Relaxed structures from a DFT study of the reaction O-Hf(C5H5)(NMe2)2* + O3 → O-Hf(C5H5)(NMe2)(NMeCH2-OOOH)* (oxidant's insertion; following O-H* + HfCp(NMe2)3 → O-Hf(C5H5)(NMe2)2* + HNMe2; the grafted Hf is bonded to two O of the surface) on hydroxylated monoclinic HfO2(-111), with 2.3 terminal OH and 2.3 bridging OH per nm²

They can include metastable forms and reference structures, such as a clean host or a free molecule. Learned potentials proposed many of the starting structures, and made any amorphous part.

A slab (C9H28Hf37N2O81), relaxed in r2SCAN+rVV10 with the first 45 atoms held:
157
Lattice="11.8704 0 0 -4.9449 11.0328 0 0 0 27.5" pbc="T T F"
H 5.751 0.775 6.004
H 0.148 4.439 6
H 6.411 8.122 6.001
O 6.536 0.742 6.556
O 0.933 4.409 6.553
O 7.196 8.091 6.554
H 7.313 2.317 6.789
H 1.708 5.995 6.787
H -3.897 9.674 6.787
O 7.827 3.063 7.194
O 2.221 6.74 7.193
O -3.384 10.418 7.194
O 10.59 0.437 7.717
O 4.985 4.115 7.717
O -0.62 7.793 7.717
O 4.18 0.523 7.891
O -1.425 4.201 7.891
O 4.84 7.878 7.891
O 1.743 1.992 8.309
Hf 9.5 2.307 8.263
O 8.008 5.67 8.308
Hf 3.895 5.984 8.263
O 2.403 9.348 8.307
Hf -1.71 9.662 8.263
Hf 6.26 0.164 8.485
O 8.253 0.694 8.528
Hf 3.756 2.563 8.468
Hf 0.655 3.841 8.484
O 2.648 4.372 8.528
Hf -1.849 6.241 8.467
Hf 6.92 7.519 8.484
O -2.957 8.05 8.527
Hf 4.416 9.918 8.467
Hf 0.508 0.409 8.787
Hf 6.774 4.087 8.787
Hf 1.168 7.764 8.787
O 5.817 2.116 9.188
O 0.213 5.793 9.187
O 6.478 9.47 9.187
O -0.556 2.245 9.378
O 5.71 5.923 9.378
O 0.104 9.6 9.378
O 8.502 3.201 9.728
O 2.897 6.879 9.728
O -2.708 10.556 9.728
O 3.695 2.752 10.43
O -1.906 6.455 10.441
O 4.36 10.119 10.431
O 6.607 0.143 10.789
O 1.008 3.826 10.791
O 7.284 7.503 10.802
O 0.206 0.294 10.937
O 6.474 3.982 10.936
O 0.867 7.662 10.951
Hf 5.496 1.968 11.284
Hf -0.131 5.671 11.321
Hf 6.159 9.329 11.292
Hf -0.269 2.276 11.529
Hf 6 5.963 11.535
O 4.226 0.41 11.632
O -1.386 4.085 11.596
O 4.882 7.773 11.606
Hf 0.385 9.638 11.612
O 9.625 1.68 11.667
Hf 8.511 3.49 11.747
O 4.014 5.366 11.665
Hf 2.901 7.184 11.743
O -1.58 9.027 11.693
Hf -2.685 10.836 11.752
Hf 8.359 0.122 11.972
Hf 2.757 3.804 11.96
Hf -2.816 7.452 12.024
O 1.778 1.775 12.348
O 8.04 5.47 12.363
O 2.423 9.165 12.359
O 7.226 1.945 12.498
O 1.627 5.637 12.512
O -3.963 9.306 12.511
O 4.566 3.014 12.82
O 5.207 10.366 12.832
O -1.06 6.632 12.898
O -0.264 2.568 13.556
O 5.985 6.221 13.563
O 0.336 9.873 13.656
O 8.803 3.486 13.893
O 3.205 7.205 13.9
O 2.421 3.683 14.038
O -2.378 10.859 13.986
O -3.152 7.349 14.138
O 3.095 11.029 14.076
Hf 1.475 1.683 14.468
Hf 7.729 5.349 14.483
Hf 2.099 9.048 14.493
O 6.243 8.753 14.689
O 5.602 1.412 14.821
Hf 7.597 1.925 14.804
Hf 4.516 3.245 14.763
Hf 1.988 5.609 14.756
Hf -3.653 9.297 14.771
Hf 5.139 10.566 14.792
O 0.013 5.06 14.874
O 0.225 0.106 14.964
Hf -1.265 3.439 15.026
O 6.523 3.782 14.996
Hf -1.113 6.853 14.977
Hf 4.996 7.165 15.012
O 0.921 7.436 14.985
Hf -0.632 10.902 15.246
O 9.683 1.567 15.408
O 4.079 5.257 15.376
O 3.264 1.76 15.482
O 9.487 5.255 15.523
O -1.543 8.91 15.591
O 3.928 9.017 15.563
O 0.435 2.669 16.085
O 6.677 6.408 16.095
O 1.185 10.092 16.091
H 0.982 3.383 16.485
H 7.186 7.157 16.476
H 1.711 10.826 16.5
O 1.909 4.954 16.749
O -3.842 8.797 16.703
O 7.386 1.37 16.753
H 2.845 4.845 16.964
H 8.207 1.34 17.252
H 1.62 0.539 17.354
N -0.977 6.932 17.364
H 1.159 7.126 17.409
H -0.465 4.884 17.465
H 0.299 8.622 17.45
N -1.328 10.819 17.566
H 2.841 1.77 17.667
Hf -2.191 8.752 17.727
H -2.17 5.292 17.819
C 0.264 7.589 17.825
C 2.541 0.748 17.905
C -1.135 5.605 17.949
H 5.242 1.103 18.008
C 4.775 0.188 18.394
H 1.586 5.083 18.427
H 0.597 10.45 18.42
H 0.352 7.574 18.911
H 6.858 7.852 18.949
H 2.313 0.714 18.973
O -0.827 5.54 19.349
H 4.463 0.395 19.422
O 1.46 5.142 19.409
C 7.794 8.167 19.383
H -4.308 10.369 19.472
O 0.193 4.533 19.561
H 8.883 6.254 19.65
C -3.696 9.497 19.64
C -2.996 7.329 19.708
C -1.943 8.141 20.203
C -2.379 9.478 20.163
H -1.819 10.333 20.505
H -0.997 7.781 20.574
